Relaxed structures: Zr5Ga3O

In Zr5Ga3O, one Zr atom in 20 (17-fold site) was replaced by Sn, Hf or Pb. All runs used one cell of 36 atoms, in which the atoms and the lattice relaxed.

Zr5Ga3O (P63/mcm), relaxed in r2SCAN:
{"group": "P6_3/mcm", "cell": {"a": 8.041, "c": 5.71}, "sites": [["Ga", "6g", 0, 0.4, 0.25], ["O", "2b", 0, 0, 0], ["Zr", "4d", "1/3", "2/3", 0], ["Zr", "6g", 0, 0.2345, 0.75]]}

Zr5Ga3O (P63/mcm), relaxed in PBEsol:
{"group": "P6_3/mcm", "cell": {"a": 7.983, "c": 5.638}, "sites": [["Ga", "6g", 0, 0.4005, 0.25], ["O", "2b", 0, 0, 0], ["Zr", "4d", "1/3", "2/3", 0], ["Zr", "6g", 0, 0.2334, 0.75]]}

Sn substituting for Zr (17-fold site) in Zr5Ga3O (P63/mcm), 1 in 20, relaxed in r2SCAN:
{"group": "Amm2", "cell": {"a": 11.466, "b": 13.757, "c": 8.162}, "sites": [["Ga", "2a", 0, 0, 0.6232], ["Ga", "2b", 0.5, 0, 0.5945], ["Ga", "4c", 0.2656, 0, 0.399], ["Ga", "4d", 0, 0.2012, 0.2012], ["Ga", "4e", 0.5, 0.1989, 0.2006], ["Ga", "8f", 0.2492, 0.2019, 0.7977], ["O", "4c", 0.1378, 0, 0.9771], ["O", "4c", 0.3778, 0, 0.9956], ["Sn", "2a", 0, 0, 0.2956], ["Zr", "2b", 0.5, 0, 0.228], ["Zr", "4c", 0.2525, 0, 0.759], ["Zr", "4d", 0, 0.1165, 0.8887], ["Zr", "4e", 0.5, 0.1179, 0.88], ["Zr", "8f", 0.1269, 0.1658, 0.5051], ["Zr", "8f", 0.2485, 0.1157, 0.1109], ["Zr", "8f", 0.3752, 0.171, 0.5004]]}

Sn substituting for Zr (17-fold site) in Zr5Ga3O (P63/mcm), 1 in 20, relaxed in PBEsol:
{"group": "Amm2", "cell": {"a": 11.312, "b": 13.664, "c": 8.102}, "sites": [["Ga", "2a", 0, 0, 0.5939], ["Ga", "2b", 0.5, 0, 0.6232], ["Ga", "4c", 0.2333, 0, 0.3996], ["Ga", "4d", 0, 0.1988, 0.2011], ["Ga", "4e", 0.5, 0.2025, 0.2013], ["Ga", "8f", 0.2514, 0.202, 0.7978], ["O", "4c", 0.1226, 0, 0.9956], ["O", "4c", 0.3629, 0, 0.9772], ["Sn", "2b", 0.5, 0, 0.292], ["Zr", "2a", 0, 0, 0.226], ["Zr", "4c", 0.247, 0, 0.7593], ["Zr", "4d", 0, 0.1175, 0.8803], ["Zr", "4e", 0.5, 0.1158, 0.89], ["Zr", "8f", 0.1246, 0.1714, 0.5007], ["Zr", "8f", 0.2518, 0.1152, 0.1108], ["Zr", "8f", 0.3729, 0.165, 0.5047]]}

Hf substituting for Zr (17-fold site) in Zr5Ga3O (P63/mcm), 1 in 20, relaxed in r2SCAN:
{"group": "Amm2", "cell": {"a": 11.407, "b": 13.916, "c": 8.036}, "sites": [["Ga", "2a", 0, 0, 0.5998], ["Ga", "2b", 0.5, 0, 0.5996], ["Ga", "4c", 0.2504, 0, 0.3999], ["Ga", "4d", 0, 0.1995, 0.1994], ["Ga", "4e", 0.5, 0.1999, 0.2001], ["Ga", "8f", 0.2497, 0.1999, 0.8], ["Hf", "2a", 0, 0, 0.2338], ["O", "4c", 0.1229, 0, 0.0028], ["O", "4c", 0.3744, 0, 0.9999], ["Zr", "2b", 0.5, 0, 0.2343], ["Zr", "4c", 0.2499, 0, 0.7657], ["Zr", "4d", 0, 0.1175, 0.8821], ["Zr", "4e", 0.5, 0.1173, 0.8826], ["Zr", "8f", 0.1249, 0.1663, 0.4994], ["Zr", "8f", 0.2497, 0.1174, 0.1175], ["Zr", "8f", 0.3749, 0.1668, 0.5001]]}

Hf substituting for Zr (17-fold site) in Zr5Ga3O (P63/mcm), 1 in 20, relaxed in PBEsol:
{"group": "Amm2", "cell": {"a": 11.269, "b": 13.818, "c": 7.978}, "sites": [["Ga", "2a", 0, 0, 0.5994], ["Ga", "2b", 0.5, 0, 0.5993], ["Ga", "4c", 0.2502, 0, 0.4004], ["Ga", "4d", 0, 0.1997, 0.1996], ["Ga", "4e", 0.5, 0.2002, 0.2002], ["Ga", "8f", 0.2499, 0.2001, 0.7997], ["Hf", "2a", 0, 0, 0.2336], ["O", "4c", 0.1233, 0, 0.0022], ["O", "4c", 0.3745, 0, 0.9999], ["Zr", "2b", 0.5, 0, 0.2332], ["Zr", "4c", 0.2498, 0, 0.7668], ["Zr", "4d", 0, 0.117, 0.8826], ["Zr", "4e", 0.5, 0.1167, 0.8832], ["Zr", "8f", 0.125, 0.1664, 0.4995], ["Zr", "8f", 0.2497, 0.1169, 0.117], ["Zr", "8f", 0.375, 0.1667, 0.5]]}

Pb substituting for Zr (17-fold site) in Zr5Ga3O (P63/mcm), 1 in 20, relaxed in r2SCAN:
{"group": "Amm2", "cell": {"a": 11.475, "b": 13.796, "c": 8.164}, "sites": [["Ga", "2a", 0, 0, 0.6256], ["Ga", "2b", 0.5, 0, 0.593], ["Ga", "4c", 0.2686, 0, 0.4], ["Ga", "4d", 0, 0.2049, 0.2018], ["Ga", "4e", 0.5, 0.1986, 0.2004], ["Ga", "8f", 0.2486, 0.2019, 0.7978], ["O", "4c", 0.139, 0, 0.9778], ["O", "4c", 0.3783, 0, 0.9951], ["Pb", "2a", 0, 0, 0.2881], ["Zr", "2b", 0.5, 0, 0.2277], ["Zr", "4c", 0.2526, 0, 0.7589], ["Zr", "4d", 0, 0.1162, 0.8905], ["Zr", "4e", 0.5, 0.1179, 0.8794], ["Zr", "8f", 0.1275, 0.1653, 0.5053], ["Zr", "8f", 0.2499, 0.1159, 0.1108], ["Zr", "8f", 0.3753, 0.1719, 0.5005]]}

Pb substituting for Zr (17-fold site) in Zr5Ga3O (P63/mcm), 1 in 20, relaxed in PBEsol:
{"group": "Amm2", "cell": {"a": 11.318, "b": 13.704, "c": 8.11}, "sites": [["Ga", "2a", 0, 0, 0.6256], ["Ga", "2b", 0.5, 0, 0.5925], ["Ga", "4c", 0.2694, 0, 0.4005], ["Ga", "4d", 0, 0.2059, 0.2021], ["Ga", "4e", 0.5, 0.1986, 0.2008], ["Ga", "8f", 0.2481, 0.202, 0.7979], ["O", "4c", 0.1383, 0, 0.9773], ["O", "4c", 0.3778, 0, 0.9951], ["Pb", "2a", 0, 0, 0.2854], ["Zr", "2b", 0.5, 0, 0.2255], ["Zr", "4c", 0.2531, 0, 0.7591], ["Zr", "4d", 0, 0.1156, 0.8919], ["Zr", "4e", 0.5, 0.1174, 0.8797], ["Zr", "8f", 0.1277, 0.1647, 0.505], ["Zr", "8f", 0.2493, 0.1153, 0.1107], ["Zr", "8f", 0.3755, 0.1721, 0.5008]]}
